Relaxed surfaces of K4Pt3S5 (P63/mcm)

Miller indices refer to the conventional cell with roughly a = 10.0 Å, c = 13.8 Å. A slab's termination, or an adsorbate's site, needn't be the most stable one. Unless it was free, the lattice is the bulk crystal's, which may come from another functional.

A (0001) slab (32 K, 24 Pt and 40 S atoms), relaxed in r2SCAN:
96
Lattice="9.9679 0 0 0 17.265 0 0 0 29.4328" pbc="T T F"
K 0.023 0 8.15
K 3.095 5.371 9.139
K 8.738 8.632 9.141
K 3.095 11.894 9.139
K 3.96 0 9.163
K 8.009 3.399 9.164
K 8.009 13.866 9.164
S 7.217 0 9.633
S 1.399 2.407 9.623
S 2.04 8.632 9.635
S 1.399 14.858 9.623
S 6.426 6.125 9.656
S 6.426 11.14 9.656
S 4.983 2.861 9.784
S 0.001 5.732 9.808
S 0.001 11.533 9.808
S 4.983 14.404 9.784
K 4.952 8.632 10.961
Pt 6.234 1.482 11.247
Pt 3.164 2.474 11.238
Pt 3.164 14.791 11.238
Pt 6.234 15.783 11.247
Pt 0.588 3.966 11.253
Pt 5.566 4.612 11.254
Pt 8.157 6.099 11.268
Pt 1.213 7.13 11.255
Pt 1.213 10.135 11.255
Pt 8.157 11.166 11.268
Pt 5.566 12.653 11.254
Pt 0.588 13.299 11.253
K 0.013 0 11.383
S 4.972 2.834 12.695
S 0.014 5.709 12.73
S 0.014 11.556 12.73
S 4.972 14.431 12.695
S 2.163 8.632 12.838
S 7.139 0 12.873
S 1.431 2.434 12.869
S 6.382 6.173 12.851
S 6.382 11.091 12.851
S 1.431 14.831 12.869
K 3.754 0 13.428
K 8.077 3.255 13.402
K 3.108 5.363 13.379
K 8.756 8.632 13.353
K 3.108 11.902 13.379
K 8.077 14.01 13.402
K 4.978 8.632 14.551
K 0.006 0 14.882
K 6.875 5.378 16.031
K 1.23 8.632 16.005
K 6.875 11.887 16.031
K 6.196 0 16.079
K 1.876 3.269 16.054
K 1.876 13.996 16.054
S 2.821 0 16.595
S 8.57 2.459 16.581
S 3.553 6.199 16.564
S 7.812 8.632 16.56
S 3.553 11.066 16.564
S 8.57 14.806 16.581
S 4.97 2.923 16.703
S 0.012 5.799 16.738
S 0.012 11.466 16.738
S 4.97 14.342 16.703
K 4.971 8.632 18.05
Pt 3.771 1.503 18.178
Pt 6.795 2.534 18.164
Pt 9.386 4.021 18.179
Pt 4.396 4.666 18.179
Pt 1.82 6.158 18.195
Pt 8.718 7.15 18.186
Pt 8.718 10.115 18.186
Pt 1.82 11.107 18.195
Pt 4.396 12.599 18.179
Pt 9.386 13.244 18.179
Pt 6.795 14.731 18.164
Pt 3.771 15.762 18.178
K 0.032 0 18.472
S 4.983 2.901 19.625
S 0.001 5.771 19.649
S 0.001 11.494 19.649
S 4.983 14.364 19.625
S 2.944 0 19.798
S 8.525 2.508 19.777
S 3.585 6.225 19.81
S 7.735 8.632 19.8
S 3.585 11.04 19.81
S 8.525 14.757 19.777
K 6.214 0 20.292
K 1.889 3.261 20.294
K 6.943 5.234 20.269
K 1.024 8.632 20.27
K 6.943 12.031 20.269
K 1.889 14.004 20.294
K 4.961 8.632 21.283

A (0001) slab (16 K, 12 Pt and 20 S atoms), relaxed in r2SCAN with the first 17 atoms held:
48
Lattice="9.9679 0 0 -4.984 8.6325 0 0 0 28.1011" pbc="T T F"
S 4.984 2.877 12.699
S 0 5.755 12.699
S 7.143 0 12.864
S 1.413 2.447 12.864
S -3.571 6.186 12.864
K 3.766 0 13.385
K -1.883 3.262 13.385
K 3.101 5.371 13.385
K 0 0 14.716
K 6.201 0 16.048
K 1.883 3.262 16.048
K -3.101 5.371 16.048
S 2.825 0 16.569
S -1.413 2.447 16.569
S 3.571 6.186 16.569
S 4.984 2.877 16.734
S 0 5.755 16.734
K 0 0 8.177
K 3.956 0 9.211
K -1.978 3.426 9.211
K 3.006 5.207 9.211
S 7.201 0 9.638
S 1.384 2.397 9.638
S -3.6 6.236 9.638
S 4.984 2.877 9.787
S 0 5.755 9.787
Pt 6.231 1.492 11.257
Pt 3.16 2.491 11.257
Pt 0.577 3.982 11.257
Pt 5.561 4.65 11.257
Pt -1.824 6.142 11.257
Pt 1.247 7.141 11.257
K 0 0 11.392
Pt 3.765 1.487 18.193
Pt 6.797 2.517 18.193
Pt -0.594 4.004 18.193
Pt 4.39 4.628 18.193
Pt 1.813 6.116 18.193
Pt -1.219 7.145 18.193
K 0 0 18.47
S 4.984 2.877 19.636
S 0 5.755 19.636
S 2.913 0 19.811
S -1.456 2.522 19.811
S 3.528 6.11 19.811
K 6.209 0 20.36
K 1.879 3.255 20.36
K -3.105 5.378 20.36
